Relaxed structures from a DFT study of an O vacancy near the interface of amorphous Al2O3 on amorphous InGaZnO4

They can include metastable forms and reference structures, such as a clean host or a free molecule. Learned potentials proposed many of the starting structures, and made any amorphous part.

A periodic cell (Al52Ga20In20O157Zn20, charge +2), relaxed in r2SCAN:
269
Lattice="11 0 0 0 11 0 0 0 25.6374" pbc="T T T"
O 7.574 9.498 0.236
Ga 8.282 3.741 0.278
O 0.256 9.912 0.252
In 2.59 3.948 0.501
Zn 6.859 0.248 0.606
Zn 3.552 0.522 0.656
O 5.708 7.217 0.671
Ga 5.709 5.327 1.052
O 9 5.284 1.109
In 10.951 6.132 1.104
In 3.583 7.534 1.089
O 1.387 7.705 1.139
In 9.395 9.09 1.087
O 5.857 3.231 1.17
O 3.855 5.395 1.348
O 9.036 2.63 1.577
Zn 10.945 2.874 1.616
O 3.324 9.806 1.611
O 3.049 2.184 1.651
O 0.391 0.955 1.753
Zn 1.455 9.638 1.831
O 5.678 0.297 2.208
O 0.914 4.443 2.19
Ga 5.749 2.08 2.538
O 9.689 7.498 2.535
O 8.819 10.486 2.64
O 6.459 5.584 2.848
Zn 8.491 5.814 2.935
Ga 10.387 0.297 3.13
O 4.366 7.761 3.108
Ga 2.846 1.992 3.446
Zn 8.738 2.819 3.438
In 4.393 9.941 3.436
O 0.444 9.712 3.526
O 1.128 6.72 3.776
O 7.071 1.998 3.868
O 4.583 2.713 3.862
Zn 5.046 4.702 3.882
Ga 1.424 4.887 3.912
Ga 10.769 7.956 3.964
O 2.989 0.359 4.248
O 9.38 4.417 4.338
Zn 2.944 7.191 4.301
In 6.116 7.384 4.271
In 7.588 10.947 4.421
O 9.989 1.491 4.452
O 1.687 2.996 4.468
O 3.262 5.234 4.465
O 6.146 9.46 4.463
O 8.018 6.941 4.974
Zn 1.654 10.108 5.015
O 3.094 8.855 5.239
Zn 10.808 3.119 5.323
Ga 5.74 2.393 5.457
O 6.147 4.226 5.512
O 10.717 8.075 5.767
O 8.947 10.183 5.826
In 8.214 5.053 5.932
O 0.919 4.82 5.968
O 6.582 0.913 6.12
O 5.194 6.832 6.128
In 2.88 4.049 6.171
O 4.07 2.302 6.468
Zn 0.294 6.472 6.696
In 8.78 8.267 6.705
O 1.071 10.696 6.789
In 10.008 0.489 7.028
Zn 2.966 0.685 6.955
In 4.051 8.294 6.998
O 10.207 2.591 7.096
Zn 5.662 5.344 7.352
O 9.395 6.255 7.384
O 1.851 7.558 7.608
O 7.474 4.316 7.737
O 4.176 10.334 7.672
O 3.914 4.581 7.892
O 7.064 8.816 7.873
Ga 0.986 9.194 7.938
In 6.301 10.825 7.881
O 8.345 0.469 8.417
O 2.482 1.922 8.498
Ga 4.171 2.802 8.461
O 10.232 8.939 8.486
In 7.91 2.527 8.643
O 5.799 1.886 8.697
In 0.249 3.062 8.871
Zn 8.537 5.461 9.021
O 4.345 8.032 9.092
O 10.842 0.987 9.233
O 6.073 5.901 9.287
Zn 2.23 6.936 9.373
O 1.999 9.786 9.406
O 9.386 3.759 9.681
In 6.447 7.978 9.673
Ga 3.843 9.706 9.704
Zn 1.662 0.62 9.785
O 1.549 4.148 10.004
O 5.584 10.378 10.046
Ga 10.023 7.962 10.081
O 8.384 7.04 10.225
O 4.373 3.387 10.346
In 9.312 0.193 10.427
Ga 4.804 5.205 10.401
O 0.469 6.895 10.363
Zn 5.837 1.432 10.609
O 7.805 1.706 10.697
O 3.272 6.278 10.773
Ga 2.7 3.173 11.169
O 9.713 9.351 11.291
O 2.067 1.49 11.438
In 1.036 5.402 11.737
O 3.524 9.307 11.668
In 9.105 2.97 11.761
Zn 7.617 6.372 12.047
Ga 4.308 7.401 11.963
O 6.007 8.334 11.988
O 5.456 5.814 12.067
O 10.083 0.983 12.302
O 5.122 1.185 12.331
O 10.967 3.602 12.321
Zn 5.241 10.257 12.29
O 8.136 4.629 12.479
O 2.687 4.252 12.632
Ga 0.862 1.264 12.819
Ga 9.835 8.985 13.123
Ga 2.33 9.101 13.191
O 8.379 7.773 13.287
O 3.255 7.387 13.428
O 0.566 8.284 13.384
Zn 4.317 4.783 13.46
Ga 5.977 1.974 13.703
O 7.85 2.163 13.72
O 0.281 5.661 13.663
O 1.577 10.772 13.672
Ga 6.763 8.417 13.868
O 5.883 3.779 14.012
Al 10.996 3.967 14.136
Al 7.716 4.083 14.103
O 6.333 10.185 14.057
O 0.619 2.243 14.347
O 9.55 10.024 14.608
Al 0.574 7.025 14.667
In 9.36 1.127 14.843
O 9.362 3.767 14.913
O 7.439 5.625 15.036
O 3.101 9.267 15
O 5.696 7.617 15.221
O 4.115 5.705 15.284
Al 3.622 7.537 15.277
O 5.366 1.44 15.393
Al 1.92 10.493 15.451
O 1.97 6.764 15.647
O 3.066 3.372 15.718
O 10.203 7.317 15.709
Al 6.223 10.921 15.679
Al 5.799 5.737 15.83
O 0.713 4.239 15.894
Al 1.369 2.495 16.048
Al 2.457 5.037 16.013
Al 8.626 6.54 16.054
O 7.857 0.33 16.242
O 2.232 0.989 16.238
Al 9.817 9.06 16.182
O 8.12 8.302 16.274
O 0.519 9.723 16.276
Al 4.594 2.768 16.373
O 10.493 1.896 16.575
Al 9.7 3.556 16.729
O 5.71 4.139 16.754
O 5.521 9.755 16.776
Al 6.489 8.235 16.944
O 8.894 5.171 17.19
O 3.917 7.691 17.247
O 8.011 2.842 17.283
O 6.63 6.414 17.37
Al 7.223 4.378 17.643
O 2.766 10.22 17.722
Al 7.864 1.174 17.801
O 2.488 5.222 17.785
Al 4.189 9.326 17.845
O 4.277 1.972 17.897
O 1.535 2.607 18.001
Al 1.037 9.642 17.982
Al 2.636 1.075 18.107
Al 2.698 6.888 18.296
O 10.126 9.143 18.354
O 10.315 3.555 18.492
O 1.348 7.997 18.486
O 6.442 0.545 18.628
Al 10.865 1.807 18.608
Al 1.156 4.319 18.641
O 6.729 8.523 18.709
O 0.843 0.222 18.786
O 9.29 0.852 18.774
O 0.124 5.78 18.847
Al 9.454 5.098 19.194
Al 7.195 6.818 19.166
Al 10.698 7.477 19.201
O 7.454 4.804 19.341
O 8.944 6.89 19.283
Al 5.092 1.555 19.453
O 4.543 9.366 19.63
Al 9.468 10.304 19.594
Al 6.362 9.995 19.79
O 3.318 0.94 19.868
O 3.423 6.761 19.909
O 1.873 4.254 20.327
O 0.445 1.933 20.406
O 5.977 2.844 20.425
O 5.926 6.427 20.357
O 7.991 10.172 20.477
Al 0.965 0.211 20.675
Al 4.816 7.795 20.736
Al 6.135 4.661 20.796
O 2.074 9.781 20.828
O 5.554 0.394 20.866
O 9.758 4.762 20.917
O 0.109 7.52 20.937
Al 3.744 10.525 20.915
Al 2.929 5.503 21.044
O 10.451 10.34 21.019
Al 1.279 3.008 21.462
O 6.176 8.819 21.459
O 4.358 4.61 21.634
Al 1.657 8.196 21.748
Al 6.587 1.703 21.795
Al 0.03 5.832 21.78
O 3.589 8.215 22.011
O 1.788 6.293 22.136
Al 7.588 9.638 22.114
O 8.262 2.366 22.225
O 7.19 4.881 22.296
Al 8.882 4.213 22.373
O 0.976 0.487 22.495
O 2.669 2.479 22.506
O 0.384 3.965 22.614
O 3.843 10.943 22.728
Al 10.598 10.249 22.828
Al 4.12 3.4 22.91
O 6.986 0.13 22.986
O 9.054 9.097 22.968
O 5.601 2.445 23.101
O 9.783 5.975 23.074
Al 2.443 0.86 23.289
O 0.754 8.869 23.261
O 5.026 6.45 23.644
Al 4.135 7.915 23.639
Al 6.586 5.781 23.704
Al 5.334 10.837 23.69
Al 8.686 1.717 23.84
Al 9.275 7.491 23.756
O 9.988 0.532 24.166
O 9.302 3.552 24.201
O 7.581 7.188 24.2
O 5.353 9.143 24.244
Al 0.097 3.914 24.316
O 4.056 3.5 24.685
O 2.822 8.067 24.777
O 2.127 0.524 24.953
Al 5.701 2.657 24.994
Al 1.038 8.411 25.003
O 7.479 1.959 25.147
O 6.701 4.634 25.099
O 5.161 0.833 25.164
O 1.012 5.12 25.203
O 10.258 7.674 25.233
Al 6.553 8.244 25.196
O 0.558 2.564 25.351
Al 0.423 0.736 25.494

A periodic cell (Al52Ga20In20O157Zn20, charge +2), relaxed in r2SCAN:
269
Lattice="11 0 0 0 11 0 0 0 25.6374" pbc="T T T"
O 7.528 9.432 0.263
O 0.252 9.855 0.265
Ga 8.248 3.723 0.366
In 2.544 3.876 0.493
Zn 6.843 0.195 0.673
Zn 3.494 0.512 0.708
O 5.632 7.184 0.699
Ga 5.643 5.28 1.067
In 10.884 6.078 1.069
In 9.369 9.04 1.08
O 5.776 3.187 1.176
O 8.94 5.269 1.226
In 3.521 7.467 1.152
O 1.348 7.636 1.187
O 3.782 5.322 1.401
O 9.036 2.617 1.654
Zn 10.937 2.805 1.668
O 3.225 9.854 1.727
O 0.345 0.882 1.793
O 2.982 2.14 1.784
Zn 1.368 9.559 1.89
O 0.959 4.402 2.123
O 5.69 0.237 2.34
Ga 5.656 2.055 2.546
O 9.717 7.477 2.547
O 8.752 10.496 2.549
O 6.36 5.558 2.836
Zn 8.435 5.832 3.051
Ga 10.313 0.229 3.161
O 4.205 7.7 3.16
Zn 8.746 2.835 3.516
Ga 2.784 2.049 3.599
O 0.38 9.655 3.595
In 4.193 9.915 3.565
O 7.059 2.011 3.798
Ga 1.616 4.843 3.76
O 4.551 2.703 3.916
Zn 4.968 4.704 3.951
O 1.098 6.579 4.016
Ga 10.745 7.868 4.026
In 6.048 7.37 4.176
In 7.387 10.874 4.226
O 10.022 1.426 4.521
O 9.381 4.4 4.459
Zn 2.942 7.123 4.545
O 5.96 9.421 4.513
O 2.928 0.507 4.587
O 1.569 3.124 4.588
O 3.221 5.153 4.717
O 7.92 6.855 4.89
Zn 1.488 10.205 5.141
O 2.937 8.936 5.201
Ga 5.887 2.437 5.402
O 6.261 4.255 5.373
Zn 10.727 3.235 5.453
O 8.763 10.019 5.575
O 10.561 7.908 5.816
O 6.685 0.914 6.044
In 8.082 4.985 6.026
O 5.008 7.021 6.023
In 9.728 0.519 6.633
O 4.408 2.541 6.619
In 2.725 3.948 6.592
In 8.651 8.229 6.692
Zn 3.19 0.948 6.775
O 0.725 4.619 6.84
Zn 0.187 6.443 6.849
O 0.656 10.644 6.787
O 9.688 2.633 7.028
In 3.949 8.53 6.983
O 9.053 6.192 7.444
Zn 5.538 5.924 7.451
O 1.793 7.668 7.608
O 4.199 10.527 7.583
O 1.992 2.179 7.758
O 6.942 8.784 7.829
In 6.36 10.833 7.811
O 6.956 4.121 7.897
O 4.042 4.821 7.966
Ga 0.85 9.257 7.995
Ga 5.157 3.295 8.25
O 8.466 0.315 8.369
O 10.149 8.796 8.525
In 8.147 2.45 8.607
In 0.19 3.401 8.614
O 6.049 1.747 8.738
O 4.234 8.152 9.037
Zn 8.172 5.519 9.127
O 6.123 6.15 9.327
Zn 2.294 6.975 9.324
O 1.961 10.078 9.293
Zn 1.598 0.977 9.366
O 10.755 1.472 9.448
O 9.323 3.974 9.6
In 6.431 8.234 9.788
Ga 3.745 9.799 9.752
O 1.666 4.191 9.893
O 5.574 10.331 10.035
Ga 10.028 7.905 10.148
O 4.632 3.468 10.185
O 8.332 7.149 10.324
In 9.481 0.201 10.429
Ga 4.866 5.299 10.416
O 0.536 6.903 10.373
Zn 6.003 1.391 10.625
O 7.968 1.68 10.683
O 3.341 6.357 10.764
Ga 2.886 3.18 10.923
O 2.193 1.509 11.203
O 9.823 9.369 11.313
In 9.242 3.029 11.64
In 1.205 5.375 11.674
O 3.501 9.335 11.655
Ga 4.337 7.44 12
O 5.987 8.429 12.046
O 5.531 5.885 12.078
Zn 7.653 6.379 12.086
O 5.183 1.226 12.303
O 0.069 3.637 12.262
O 10.184 1.028 12.409
O 2.886 4.203 12.441
O 8.2 4.62 12.434
Zn 5.194 10.307 12.352
Ga 1.021 1.371 12.694
Ga 9.88 8.999 13.136
Ga 2.335 9.127 13.179
O 8.407 7.802 13.295
Zn 4.374 4.773 13.448
O 3.264 7.408 13.439
O 0.607 8.307 13.407
O 0.523 5.648 13.647
O 1.663 10.842 13.608
Ga 6.022 1.997 13.704
O 7.88 2.178 13.725
Ga 6.803 8.468 13.879
O 5.945 3.807 13.996
Al 0.109 3.982 14.089
Al 7.795 4.072 14.061
O 6.351 10.227 14.069
O 0.879 2.35 14.261
O 9.582 10.019 14.617
In 9.415 1.119 14.742
Al 0.657 7.03 14.665
O 9.464 3.794 14.841
O 7.502 5.621 15.01
O 3.14 9.297 14.986
O 5.742 7.633 15.215
O 4.159 5.724 15.266
Al 3.665 7.564 15.282
O 5.394 1.462 15.389
Al 1.963 10.546 15.389
O 3.124 3.407 15.727
O 2.023 6.795 15.7
O 10.259 7.321 15.679
Al 6.261 10.951 15.691
Al 5.854 5.74 15.796
O 0.745 4.254 15.93
Al 1.449 2.509 16.009
Al 2.502 5.059 16.032
Al 8.68 6.551 16.022
O 7.902 0.347 16.216
O 2.311 1.001 16.232
Al 9.872 9.072 16.184
O 0.586 9.75 16.239
O 8.172 8.303 16.268
Al 4.646 2.789 16.373
O 10.569 1.896 16.474
Al 9.809 3.576 16.659
O 5.769 4.15 16.733
O 5.573 9.768 16.782
Al 6.538 8.239 16.933
O 8.091 2.857 17.237
O 8.966 5.182 17.159
O 6.681 6.416 17.348
O 3.971 7.702 17.257
Al 7.292 4.383 17.602
O 2.839 10.246 17.749
Al 7.92 1.193 17.764
O 2.54 5.219 17.809
O 4.34 2.002 17.903
Al 4.247 9.332 17.857
Al 1.114 9.668 17.936
O 1.584 2.598 17.994
Al 2.704 1.094 18.101
Al 2.737 6.897 18.29
O 10.152 9.16 18.294
O 10.377 3.557 18.454
O 1.39 8.02 18.451
O 6.503 0.567 18.628
Al 10.919 1.8 18.58
Al 1.194 4.309 18.64
O 9.34 0.854 18.74
O 6.754 8.52 18.707
O 0.882 0.21 18.778
O 0.181 5.801 18.85
Al 9.499 5.11 19.131
Al 7.225 6.809 19.146
Al 10.729 7.512 19.123
O 8.983 6.904 19.233
O 7.502 4.807 19.31
Al 5.156 1.576 19.454
Al 9.495 10.307 19.571
O 4.578 9.367 19.652
Al 6.397 9.998 19.782
O 3.374 0.975 19.868
O 3.434 6.755 19.921
O 0.453 1.907 20.38
O 1.849 4.222 20.36
O 5.965 6.417 20.362
O 6.031 2.848 20.461
O 8.022 10.163 20.479
Al 0.983 0.2 20.665
Al 6.207 4.657 20.809
Al 4.837 7.781 20.755
O 2.131 9.8 20.847
O 5.595 0.398 20.867
O 9.8 4.815 20.863
O 0.122 7.637 20.868
Al 3.792 10.57 20.909
Al 2.918 5.48 21.04
O 10.47 10.331 21.008
Al 1.196 2.99 21.486
O 6.189 8.809 21.48
Al 10.954 6.005 21.649
O 4.359 4.607 21.654
Al 1.687 8.22 21.738
Al 6.612 1.698 21.837
O 3.586 8.141 22.047
O 1.71 6.26 22.087
Al 7.593 9.643 22.12
O 8.3 2.334 22.288
O 7.279 4.842 22.307
Al 9.043 4.155 22.366
O 0.976 0.475 22.496
O 2.605 2.517 22.556
O 0.073 3.676 22.641
O 3.854 10.969 22.735
Al 10.607 10.242 22.823
Al 4.107 3.391 22.921
O 6.968 0.108 23.016
O 9.813 6.003 23.024
O 9.057 9.091 22.979
O 5.592 2.43 23.132
Al 2.433 0.862 23.302
O 0.766 8.852 23.265
Al 6.627 5.715 23.715
O 5.067 6.412 23.68
Al 4.129 7.851 23.677
Al 5.321 10.804 23.73
Al 9.261 7.479 23.755
Al 8.688 1.714 23.921
O 9.999 0.518 24.21
O 7.59 7.14 24.241
O 5.323 9.104 24.264
O 9.26 3.537 24.351
Al 0.056 3.817 24.36
O 4.028 3.455 24.706
O 2.809 8.004 24.822
O 2.119 0.489 24.965
Al 5.682 2.61 25.021
Al 1.027 8.37 25.009
O 6.679 4.596 25.143
O 5.13 0.785 25.225
O 7.453 1.901 25.215
O 0.966 5.077 25.162
O 10.249 7.635 25.231
Al 6.51 8.179 25.21
O 0.594 2.518 25.422
Al 0.415 0.68 25.527

A periodic cell (Al52Ga20In20O157Zn20), relaxed in r2SCAN:
269
Lattice="11 0 0 0 11 0 0 0 25.6374" pbc="T T T"
O 7.57 9.481 0.236
O 0.275 9.91 0.234
Ga 8.279 3.729 0.334
In 2.551 3.919 0.505
Zn 6.918 0.257 0.631
Zn 3.55 0.55 0.681
O 5.683 7.187 0.662
Ga 5.698 5.297 1.071
O 8.951 5.292 1.126
In 10.926 6.121 1.148
In 3.545 7.455 1.103
O 1.376 7.704 1.107
In 9.41 9.068 1.053
O 5.882 3.213 1.172
O 3.841 5.343 1.31
O 9.06 2.604 1.611
O 3.341 9.841 1.623
O 0.415 0.962 1.735
O 3.082 2.176 1.687
Zn 10.962 2.88 1.653
Zn 1.469 9.605 1.82
O 0.934 4.454 2.166
O 5.887 0.306 2.336
O 9.697 7.509 2.504
Ga 5.846 2.121 2.582
O 8.864 10.496 2.561
O 6.393 5.528 2.848
Zn 8.461 5.783 3.024
Ga 10.437 0.26 3.106
O 4.265 7.645 3.104
Ga 2.87 2.06 3.488
Zn 8.921 2.821 3.529
O 0.506 9.724 3.523
In 4.284 9.794 3.472
O 1.183 6.752 3.656
O 7.191 2.092 3.897
O 4.639 2.714 3.884
Ga 1.369 4.891 3.944
Ga 10.819 7.941 3.915
Zn 4.97 4.724 3.96
In 7.385 10.891 4.115
O 9.416 4.504 4.237
In 6.058 7.272 4.297
O 6.09 9.317 4.302
O 3.07 0.411 4.357
O 1.623 2.997 4.396
Zn 2.948 7.11 4.447
O 10.122 1.398 4.491
O 3.214 5.153 4.583
O 7.938 6.79 4.989
O 3.035 8.896 5.204
Zn 1.587 10.151 5.176
Ga 5.877 2.525 5.426
O 6.252 4.302 5.509
Zn 10.984 3.103 5.697
O 10.578 8.102 5.679
O 6.116 0.751 5.801
O 0.821 4.998 5.795
O 8.431 10.192 5.819
In 8.348 4.837 6.019
Zn 4.012 0.592 6.091
O 4.958 6.87 6.075
In 2.67 4.015 6.406
In 9.79 0.613 6.539
O 4.194 2.454 6.599
In 8.675 8.128 6.616
O 9.274 2.744 6.706
Zn 0.305 6.579 6.745
O 0.635 10.642 6.739
In 3.837 8.269 7.104
O 1.227 2.716 7.208
O 9.45 6.144 7.341
Zn 5.675 5.582 7.359
O 4.459 10.304 7.365
O 1.717 7.731 7.614
In 6.713 10.673 7.562
O 6.956 8.592 7.717
O 7.313 4.489 7.91
O 3.98 4.67 7.926
Ga 0.607 9.262 7.962
O 8.6 0.484 8.305
Ga 4.69 3.022 8.388
O 9.883 8.749 8.415
In 8.097 2.599 8.54
O 6.085 1.859 8.588
In 0.361 3.087 9.005
Zn 8.577 5.545 9.021
O 4.081 8.49 9.205
O 5.755 6.232 9.255
Ga 4.087 10.407 9.271
O 0.182 1.11 9.566
O 9.493 3.829 9.628
Zn 2.099 7.746 9.721
In 6.32 8.189 9.689
O 1.208 9.502 9.682
O 5.995 10.361 9.725
Zn 1.952 0.272 9.977
O 1.819 3.994 10.072
Ga 9.923 7.919 10.089
O 8.241 7.044 10.233
O 4.531 3.45 10.261
Ga 4.579 5.357 10.325
In 9.56 0.184 10.369
O 0.33 6.813 10.398
Zn 6.159 1.201 10.512
O 8.048 1.666 10.615
O 3.106 6.469 10.802
Ga 2.94 3.008 11.217
O 9.597 9.339 11.285
O 2.219 1.385 11.598
In 1.233 5.364 11.643
In 9.162 3.004 11.729
O 3.357 9.374 11.894
O 5.383 5.943 11.994
Zn 7.457 6.328 11.956
Ga 4.182 7.553 11.984
O 5.858 8.508 12.002
O 5.244 1.235 12.199
O 10.988 3.665 12.267
O 8.112 4.626 12.441
Zn 4.938 10.361 12.45
O 10.114 1.014 12.522
O 2.882 4.207 12.573
Ga 0.937 1.267 12.9
Ga 9.752 8.901 13.073
O 8.261 7.74 13.258
Ga 2.23 9.109 13.326
Zn 4.38 4.923 13.445
O 0.504 8.258 13.413
O 3.224 7.339 13.526
Ga 5.96 2.031 13.661
O 7.824 2.197 13.734
O 0.611 5.597 13.67
Ga 6.654 8.46 13.778
O 1.473 10.764 13.86
O 5.888 3.83 14.009
Al 0.064 3.984 14.073
Al 7.739 4.093 14.078
O 6.228 10.22 14.079
O 0.868 2.41 14.318
O 9.485 9.962 14.546
In 9.34 1.078 14.735
Al 0.633 6.981 14.661
O 9.424 3.827 14.842
O 7.44 5.596 15.066
O 3.06 9.245 15.107
O 5.711 7.63 15.239
Al 3.617 7.523 15.329
O 5.331 1.475 15.36
O 4.114 5.706 15.354
O 10.188 7.258 15.612
Al 1.891 10.467 15.598
Al 6.184 10.954 15.682
O 3.053 3.393 15.797
O 1.955 6.783 15.768
Al 5.807 5.727 15.855
O 0.663 4.248 16.036
Al 9.805 9.007 16.027
Al 1.386 2.506 16.058
Al 2.443 5.047 16.069
Al 8.626 6.514 16.056
O 7.839 0.322 16.206
O 2.236 0.996 16.299
O 8.169 8.278 16.349
Al 4.588 2.776 16.392
O 0.434 9.701 16.365
O 10.506 1.873 16.471
Al 9.797 3.578 16.661
O 5.724 4.124 16.785
O 5.514 9.777 16.803
Al 6.5 8.248 16.938
O 8.059 2.824 17.23
O 8.92 5.161 17.197
O 3.947 7.679 17.293
O 6.643 6.418 17.379
Al 7.267 4.337 17.623
O 2.714 10.182 17.73
Al 7.9 1.163 17.761
O 2.51 5.207 17.845
O 4.287 1.945 17.91
Al 4.17 9.326 17.851
O 1.526 2.587 18.048
Al 2.626 1.062 18.137
Al 0.97 9.602 18.076
Al 2.712 6.88 18.319
O 10.311 3.526 18.488
O 1.359 7.961 18.548
O 6.481 0.554 18.636
Al 10.874 1.801 18.642
Al 1.148 4.31 18.643
O 10.179 9.112 18.574
O 6.742 8.525 18.717
O 0.849 0.221 18.836
O 9.308 0.833 18.765
O 0.115 5.759 18.889
Al 9.45 5.062 19.206
Al 7.197 6.809 19.152
O 7.459 4.756 19.332
O 8.936 6.849 19.331
Al 10.688 7.455 19.271
Al 5.112 1.536 19.457
O 4.544 9.36 19.636
Al 9.468 10.319 19.663
Al 6.373 9.991 19.787
O 3.328 0.919 19.885
O 3.44 6.753 19.938
O 1.871 4.251 20.345
O 5.937 6.406 20.348
O 0.435 1.933 20.45
O 5.981 2.82 20.448
O 7.98 10.193 20.517
Al 0.961 0.214 20.72
Al 4.829 7.779 20.741
Al 6.147 4.64 20.783
O 5.558 0.372 20.87
O 9.766 4.718 20.935
O 2.062 9.775 20.853
Al 3.748 10.502 20.935
O 0.103 7.491 21.001
Al 2.941 5.487 21.055
O 10.431 10.387 21.095
Al 1.29 3.01 21.479
O 6.187 8.79 21.466
O 4.369 4.587 21.636
Al 6.589 1.674 21.814
Al 0.047 5.795 21.806
Al 1.661 8.183 21.77
O 3.601 8.235 22.017
Al 7.579 9.625 22.139
O 8.261 2.351 22.247
O 1.814 6.283 22.158
O 7.185 4.867 22.297
Al 8.87 4.207 22.387
O 0.994 0.484 22.539
O 2.684 2.47 22.504
O 0.42 3.98 22.639
O 3.86 10.941 22.752
Al 4.133 3.386 22.921
Al 10.602 10.25 22.877
O 6.971 0.111 23.005
O 9.048 9.085 22.995
O 5.605 2.42 23.122
O 9.769 5.946 23.081
Al 2.466 0.866 23.309
O 0.764 8.866 23.273
O 5.017 6.432 23.615
Al 4.141 7.904 23.644
Al 6.574 5.76 23.71
Al 5.337 10.826 23.734
Al 9.263 7.467 23.759
Al 8.709 1.736 23.866
O 9.996 0.539 24.193
O 9.309 3.544 24.214
O 7.57 7.166 24.207
Al 0.093 3.934 24.334
O 5.358 9.125 24.253
O 4.045 3.463 24.695
O 2.832 8.051 24.781
O 2.15 0.541 24.971
Al 5.712 2.653 25.012
Al 1.041 8.386 25.002
O 6.682 4.6 25.088
O 5.184 0.815 25.218
O 7.496 1.949 25.165
O 0.99 5.153 25.206
O 10.257 7.66 25.218
Al 6.547 8.223 25.216
O 0.59 2.583 25.356
Al 0.443 0.744 25.508
